Relaxed structures from a DFT study of the reaction GaCl(g) → GaCl* (adsorption of a growth species) on H-covered GaP(001)-2×2; one H on each dimer

They can include metastable forms, forms that only their symmetry keeps from distorting, and reference structures, such as a clean host or a free molecule. Many lattices were held, and may come from another functional. Learned potentials proposed many of the starting structures, and made any amorphous part.

A slab (1 Cl, 25 Ga, 16 H and 32 P atoms), relaxed in r2SCAN+rVV10 with the first 28 atoms held:
74
Lattice="10.8736 0 0 0 10.8736 0 0 0 25" pbc="T T F"
H 0.59 0.59 6
H 6.027 0.59 6
H 2.128 2.128 6
H 7.565 2.128 6
H 4.846 4.846 6
H 10.283 4.846 6
H 0.59 6.027 6
H 6.027 6.027 6
H 2.128 7.565 6
H 7.565 7.565 6
H 4.846 10.283 6
H 10.283 10.283 6
P 1.359 1.359 6.929
P 6.796 1.359 6.929
P 4.078 4.078 6.929
P 9.514 4.078 6.929
P 1.359 6.796 6.929
P 6.796 6.796 6.929
P 4.078 9.514 6.929
P 9.514 9.514 6.929
Ga 2.718 0 8.288
Ga 8.155 0 8.288
Ga 0 2.718 8.288
Ga 5.437 2.718 8.288
Ga 2.718 5.437 8.288
Ga 8.155 5.437 8.288
Ga 0 8.155 8.288
Ga 5.437 8.155 8.288
P 4.114 1.349 9.649
P 6.866 4.03 9.642
P 1.352 4.11 9.64
P 9.548 6.788 9.648
P 1.43 9.467 9.642
P 6.79 9.547 9.644
P 9.464 1.433 9.651
P 4.031 6.868 9.654
Ga 0.031 0.025 10.843
Ga 2.771 2.777 10.895
Ga 5.473 5.461 10.853
Ga 8.199 8.203 10.902
Ga 5.473 0.021 11.119
Ga 0.026 5.451 11.115
Ga 8.208 2.789 11.164
Ga 2.766 8.221 11.164
P 1.387 1.397 12.14
P 4.126 4.124 12.175
P 6.843 6.809 12.159
P 9.566 9.556 12.173
P 6.825 1.408 12.574
P 9.555 4.134 12.599
P 1.388 6.823 12.562
P 4.132 9.56 12.594
Ga 2.704 0.265 13.704
Ga 0.118 2.587 13.719
Ga 5.266 2.832 13.747
Ga 2.963 5.422 13.724
Ga 5.536 7.962 13.717
Ga 10.686 8.218 13.726
Ga 8.359 10.828 13.705
Ga 8.124 5.67 13.785
P 2.037 3.487 14.85
P 7.454 8.915 14.841
P 0.808 10.13 14.821
P 6.18 4.761 14.884
P 10.12 0.834 15.059
P 3.595 1.909 15.153
P 4.608 6.334 15.155
P 9.027 7.358 15.18
H 1.689 3.821 16.178
H 6.502 4.447 16.221
H 7.111 9.268 16.167
H 1.113 9.852 16.176
Cl 9.314 3.794 16.381
Ga 10.051 1.887 17.542

A slab (1 Cl, 25 Ga, 16 H and 32 P atoms), relaxed in r2SCAN+rVV10 with the first 28 atoms held:
74
Lattice="10.8736 0 0 0 10.8736 0 0 0 25" pbc="T T F"
H 0.59 0.59 6
H 6.027 0.59 6
H 2.128 2.128 6
H 7.565 2.128 6
H 4.846 4.846 6
H 10.283 4.846 6
H 0.59 6.027 6
H 6.027 6.027 6
H 2.128 7.565 6
H 7.565 7.565 6
H 4.846 10.283 6
H 10.283 10.283 6
P 1.359 1.359 6.929
P 6.796 1.359 6.929
P 4.078 4.078 6.929
P 9.514 4.078 6.929
P 1.359 6.796 6.929
P 6.796 6.796 6.929
P 4.078 9.514 6.929
P 9.514 9.514 6.929
Ga 2.718 0 8.288
Ga 8.155 0 8.288
Ga 0 2.718 8.288
Ga 5.437 2.718 8.288
Ga 2.718 5.437 8.288
Ga 8.155 5.437 8.288
Ga 0 8.155 8.288
Ga 5.437 8.155 8.288
P 9.465 1.433 9.648
P 6.865 4.032 9.643
P 1.354 4.11 9.643
P 4.03 6.868 9.648
P 1.431 9.467 9.639
P 6.791 9.547 9.642
P 4.115 1.349 9.652
P 9.548 6.788 9.654
Ga 0.028 0.022 10.84
Ga 5.473 5.469 10.848
Ga 2.769 2.772 10.899
Ga 8.201 8.21 10.908
Ga 5.47 0.013 11.123
Ga 0.041 5.459 11.122
Ga 8.205 2.783 11.161
Ga 2.778 8.227 11.157
P 1.393 1.382 12.14
P 4.125 4.132 12.174
P 6.811 6.844 12.159
P 9.565 9.565 12.175
P 6.843 1.383 12.573
P 9.56 4.126 12.593
P 1.408 6.842 12.564
P 4.135 9.553 12.601
Ga 2.679 0.21 13.719
Ga 0.092 2.53 13.707
Ga 5.32 2.846 13.706
Ga 2.991 5.455 13.73
Ga 8.134 5.704 13.714
Ga 10.714 8.251 13.723
Ga 8.409 10.842 13.748
Ga 5.547 7.998 13.787
P 1.994 3.538 14.811
P 6.222 4.754 14.853
P 7.495 8.909 14.874
P 0.762 10.184 14.861
P 3.557 1.966 15.051
P 9.064 7.337 15.143
P 10.077 0.889 15.164
P 4.647 6.313 15.191
H 1.686 3.814 16.166
H 6.564 4.405 16.18
H 7.172 9.228 16.21
H 1.102 9.846 16.191
Cl 4.37 9.861 16.378
Ga 3.384 0.815 17.476

A slab (1 Cl, 25 Ga, 16 H and 32 P atoms), relaxed in r2SCAN+rVV10 with the first 28 atoms held:
74
Lattice="10.8736 0 0 0 10.8736 0 0 0 25" pbc="T T F"
H 0.59 0.59 6
H 6.027 0.59 6
H 2.128 2.128 6
H 7.565 2.128 6
H 4.846 4.846 6
H 10.283 4.846 6
H 0.59 6.027 6
H 6.027 6.027 6
H 2.128 7.565 6
H 7.565 7.565 6
H 4.846 10.283 6
H 10.283 10.283 6
P 1.359 1.359 6.929
P 6.796 1.359 6.929
P 4.078 4.078 6.929
P 9.514 4.078 6.929
P 1.359 6.796 6.929
P 6.796 6.796 6.929
P 4.078 9.514 6.929
P 9.514 9.514 6.929
Ga 2.718 0 8.288
Ga 8.155 0 8.288
Ga 0 2.718 8.288
Ga 5.437 2.718 8.288
Ga 2.718 5.437 8.288
Ga 8.155 5.437 8.288
Ga 0 8.155 8.288
Ga 5.437 8.155 8.288
P 4.111 1.35 9.649
P 6.867 4.03 9.641
P 1.352 4.111 9.643
P 9.551 6.785 9.649
P 1.431 9.467 9.643
P 6.789 9.547 9.642
P 9.465 1.433 9.652
P 4.027 6.871 9.651
Ga 0.029 0.024 10.844
Ga 5.466 5.46 10.842
Ga 2.77 2.777 10.9
Ga 8.206 8.207 10.896
Ga 5.466 0.017 11.119
Ga 0.038 5.461 11.122
Ga 8.206 2.787 11.165
Ga 2.768 8.222 11.171
P 1.395 1.386 12.145
P 6.829 6.823 12.14
P 4.129 4.127 12.173
P 9.569 9.554 12.172
P 6.819 1.402 12.562
P 9.56 4.134 12.601
P 1.398 6.831 12.578
P 4.127 9.562 12.607
Ga 2.699 0.266 13.737
Ga 0.128 2.572 13.708
Ga 5.261 2.82 13.739
Ga 2.973 5.418 13.734
Ga 8.12 5.695 13.737
Ga 5.539 7.963 13.725
Ga 10.704 8.247 13.742
Ga 8.36 10.834 13.693
P 7.461 8.914 14.842
P 2.041 3.49 14.857
P 6.206 4.746 14.862
P 0.786 10.173 14.863
P 10.064 0.864 15.07
P 3.604 1.916 15.165
P 4.635 6.318 15.163
P 9.033 7.351 15.159
H 1.707 3.81 16.192
H 6.547 4.424 16.196
H 7.123 9.26 16.171
H 1.08 9.921 16.223
Ga 9.742 2.496 17.183
Cl 0.807 1.747 18.073

A slab (1 Cl, 25 Ga, 16 H and 32 P atoms), relaxed in r2SCAN+rVV10 with the first 28 atoms held:
74
Lattice="10.8736 0 0 0 10.8736 0 0 0 25" pbc="T T F"
H 0.59 0.59 6
H 6.027 0.59 6
H 2.128 2.128 6
H 7.565 2.128 6
H 4.846 4.846 6
H 10.283 4.846 6
H 0.59 6.027 6
H 6.027 6.027 6
H 2.128 7.565 6
H 7.565 7.565 6
H 4.846 10.283 6
H 10.283 10.283 6
P 1.359 1.359 6.929
P 6.796 1.359 6.929
P 4.078 4.078 6.929
P 9.514 4.078 6.929
P 1.359 6.796 6.929
P 6.796 6.796 6.929
P 4.078 9.514 6.929
P 9.514 9.514 6.929
Ga 2.718 0 8.288
Ga 8.155 0 8.288
Ga 0 2.718 8.288
Ga 5.437 2.718 8.288
Ga 2.718 5.437 8.288
Ga 8.155 5.437 8.288
Ga 0 8.155 8.288
Ga 5.437 8.155 8.288
P 9.465 1.431 9.648
P 6.867 4.029 9.641
P 1.353 4.111 9.642
P 4.026 6.871 9.648
P 1.432 9.465 9.642
P 6.79 9.547 9.644
P 4.116 1.348 9.653
P 9.551 6.787 9.653
Ga 0.032 0.024 10.842
Ga 5.462 5.459 10.837
Ga 2.771 2.776 10.898
Ga 8.208 8.213 10.901
Ga 5.474 0.017 11.129
Ga 0.04 5.458 11.123
Ga 8.204 2.778 11.162
Ga 2.773 8.223 11.167
P 1.393 1.39 12.136
P 6.817 6.83 12.135
P 4.126 4.128 12.175
P 9.561 9.571 12.178
P 6.835 1.395 12.577
P 9.572 4.11 12.592
P 1.405 6.831 12.575
P 4.125 9.56 12.609
Ga 2.684 0.26 13.727
Ga 0.112 2.525 13.732
Ga 5.26 2.808 13.73
Ga 2.972 5.416 13.743
Ga 8.102 5.646 13.682
Ga 5.541 7.971 13.737
Ga 10.741 8.28 13.715
Ga 8.416 10.871 13.746
P 2.029 3.485 14.848
P 6.199 4.74 14.851
P 7.457 8.94 14.851
P 0.771 10.198 14.871
P 9.013 7.345 15.053
P 10.073 0.893 15.178
P 3.596 1.912 15.152
P 4.639 6.317 15.17
H 1.687 3.813 16.181
H 6.556 4.419 16.181
H 7.191 9.22 16.212
H 1.105 9.88 16.206
Ga 10.557 7.074 17.253
Cl 9.747 9.051 18.01

A slab (1 Cl, 25 Ga, 16 H and 32 P atoms), relaxed in r2SCAN+rVV10 with the first 28 atoms held:
74
Lattice="10.8736 0 0 0 10.8736 0 0 0 25" pbc="T T F"
H 0.59 0.59 6
H 6.027 0.59 6
H 2.128 2.128 6
H 7.565 2.128 6
H 4.846 4.846 6
H 10.283 4.846 6
H 0.59 6.027 6
H 6.027 6.027 6
H 2.128 7.565 6
H 7.565 7.565 6
H 4.846 10.283 6
H 10.283 10.283 6
P 1.359 1.359 6.929
P 6.796 1.359 6.929
P 4.078 4.078 6.929
P 9.514 4.078 6.929
P 1.359 6.796 6.929
P 6.796 6.796 6.929
P 4.078 9.514 6.929
P 9.514 9.514 6.929
Ga 2.718 0 8.288
Ga 8.155 0 8.288
Ga 0 2.718 8.288
Ga 5.437 2.718 8.288
Ga 2.718 5.437 8.288
Ga 8.155 5.437 8.288
Ga 0 8.155 8.288
Ga 5.437 8.155 8.288
P 9.465 1.433 9.65
P 6.867 4.031 9.643
P 1.355 4.108 9.642
P 4.032 6.868 9.647
P 1.429 9.468 9.639
P 6.791 9.545 9.644
P 4.112 1.352 9.655
P 9.55 6.785 9.653
Ga 0.028 0.023 10.844
Ga 5.459 5.453 10.847
Ga 2.774 2.781 10.909
Ga 8.212 8.214 10.902
Ga 5.474 0.018 11.122
Ga 0.044 5.46 11.12
Ga 8.209 2.786 11.163
Ga 2.765 8.215 11.155
P 1.389 1.39 12.142
P 6.822 6.829 12.141
P 4.113 4.144 12.194
P 9.572 9.559 12.182
P 6.837 1.4 12.567
P 9.575 4.118 12.604
P 1.41 6.825 12.566
P 4.118 9.555 12.592
Ga 8.416 -0.001 13.723
Ga 2.693 0.251 13.717
Ga 0.123 2.535 13.742
Ga 5.264 2.81 13.721
Ga 8.097 5.649 13.701
Ga 5.507 7.955 13.72
Ga 10.768 8.267 13.73
Ga 2.947 5.42 13.79
P 7.411 8.957 14.816
P 2.047 3.46 14.869
P 6.2 4.738 14.856
P 0.778 10.191 14.864
P 8.992 7.401 15.044
P 3.616 1.889 15.144
P 10.074 0.88 15.168
P 4.642 6.315 15.188
H 1.716 3.773 16.204
H 6.561 4.416 16.185
H 7.114 9.242 16.171
H 1.121 9.855 16.192
Cl 1.083 6.608 16.352
Ga 9.944 6.936 17.523

A slab (1 Cl, 25 Ga, 16 H and 32 P atoms), relaxed in r2SCAN+rVV10 with the first 28 atoms held:
74
Lattice="10.8736 0 0 0 10.8736 0 0 0 25" pbc="T T F"
H 0.59 0.59 6
H 6.027 0.59 6
H 2.128 2.128 6
H 7.565 2.128 6
H 4.846 4.846 6
H 10.283 4.846 6
H 0.59 6.027 6
H 6.027 6.027 6
H 2.128 7.565 6
H 7.565 7.565 6
H 4.846 10.283 6
H 10.283 10.283 6
P 1.359 1.359 6.929
P 6.796 1.359 6.929
P 4.078 4.078 6.929
P 9.514 4.078 6.929
P 1.359 6.796 6.929
P 6.796 6.796 6.929
P 4.078 9.514 6.929
P 9.514 9.514 6.929
Ga 2.718 0 8.288
Ga 8.155 0 8.288
Ga 0 2.718 8.288
Ga 5.437 2.718 8.288
Ga 2.718 5.437 8.288
Ga 8.155 5.437 8.288
Ga 0 8.155 8.288
Ga 5.437 8.155 8.288
P 9.469 1.431 9.648
P 6.866 4.03 9.64
P 1.354 4.109 9.644
P 4.029 6.869 9.649
P 1.429 9.468 9.643
P 6.791 9.545 9.641
P 4.113 1.349 9.652
P 9.549 6.788 9.655
Ga 0.024 0.017 10.849
Ga 5.466 5.459 10.844
Ga 2.775 2.778 10.902
Ga 8.21 8.219 10.907
Ga 5.482 0.024 11.12
Ga 0.037 5.454 11.122
Ga 8.202 2.778 11.157
Ga 2.771 8.222 11.161
P 1.387 1.394 12.143
P 6.826 6.828 12.141
P 4.135 4.122 12.182
P 9.549 9.58 12.192
P 6.845 1.389 12.568
P 9.557 4.117 12.594
P 1.399 6.836 12.566
P 4.139 9.554 12.6
Ga 2.662 0.208 13.701
Ga 0.074 2.518 13.725
Ga 5.325 2.827 13.733
Ga 2.979 5.435 13.723
Ga 8.13 5.69 13.715
Ga 5.559 7.973 13.74
Ga 10.699 8.246 13.718
Ga 8.386 10.859 13.789
P 1.98 3.519 14.82
P 6.213 4.757 14.861
P 7.482 8.9 14.868
P 0.763 10.171 14.851
P 3.554 1.957 15.054
P 9.051 7.329 15.144
P 10.08 0.875 15.189
P 4.637 6.319 15.168
H 1.684 3.806 16.175
H 6.566 4.43 16.189
H 7.149 9.214 16.202
H 1.124 9.842 16.178
Cl 6.556 1.213 16.367
Ga 4.632 1.885 17.537
